Relaxed surfaces of GeCu3 (Pmmn)

Miller indices refer to the conventional cell with roughly a = 5.2 Å, b = 4.2 Å, c = 4.5 Å. A slab's termination, or an adsorbate's site, needn't be the most stable one. Unless it was free, the lattice is the bulk crystal's, which may come from another functional.

A (001) slab (18 Cu and 6 Ge atoms), relaxed in r2SCAN:
24
Lattice="4.173 0 0 0 5.237 0 0 0 26.2305" pbc="T T F"
Ge 3.13 1.309 7.148
Cu 3.13 3.928 7.234
Cu 1.043 0.026 7.817
Cu 1.043 2.593 7.817
Cu 3.13 0.015 9.378
Cu 3.13 2.604 9.378
Ge 1.043 3.928 10.029
Cu 1.043 1.309 10.083
Cu 3.13 3.928 11.616
Ge 3.13 1.309 11.695
Cu 1.043 0.007 12.345
Cu 1.043 2.612 12.345
Cu 3.13 2.625 13.886
Cu 3.13 5.23 13.886
Ge 1.043 3.928 14.535
Cu 1.043 1.309 14.614
Cu 3.13 3.928 16.147
Ge 3.13 1.309 16.201
Cu 1.043 2.633 16.853
Cu 1.043 5.222 16.853
Cu 3.13 2.644 18.414
Cu 3.13 5.211 18.414
Cu 1.043 1.309 18.997
Ge 1.043 3.928 19.083

A (201) slab (30 Cu and 10 Ge atoms), relaxed in r2SCAN:
40
Lattice="4.173 0 0 0 10.4602 0 0 0 24.002" pbc="T T F"
Ge 1.043 0.687 7.126
Cu 1.043 3.224 7.293
Cu 1.043 5.898 7.261
Cu 1.043 8.524 7.29
Ge 3.13 7.237 7.6
Cu 3.13 1.932 7.843
Cu 3.13 4.57 7.815
Cu 3.13 9.824 7.784
Ge 1.043 4.553 9.354
Cu 1.043 7.193 9.439
Cu 1.043 9.84 9.403
Cu 1.043 1.934 9.514
Cu 3.13 5.907 10.046
Cu 3.13 8.452 10.03
Ge 3.13 0.658 10.09
Cu 3.13 3.293 10.08
Ge 1.043 8.443 11.619
Cu 1.043 0.638 11.741
Cu 1.043 3.289 11.671
Cu 1.043 5.875 11.682
Cu 3.13 1.956 12.261
Cu 3.13 7.18 12.32
Cu 3.13 9.765 12.331
Ge 3.13 4.611 12.383
Ge 1.043 1.937 13.912
Cu 1.043 9.762 13.922
Cu 1.043 4.602 13.972
Cu 1.043 7.147 13.956
Cu 3.13 0.66 14.488
Cu 3.13 3.214 14.599
Cu 3.13 5.861 14.563
Ge 3.13 8.501 14.648
Cu 1.043 0.662 16.159
Cu 1.043 3.23 16.218
Cu 1.043 8.485 16.187
Ge 1.043 5.818 16.402
Cu 3.13 4.53 16.712
Cu 3.13 7.157 16.741
Cu 3.13 9.83 16.709
Ge 3.13 1.907 16.876
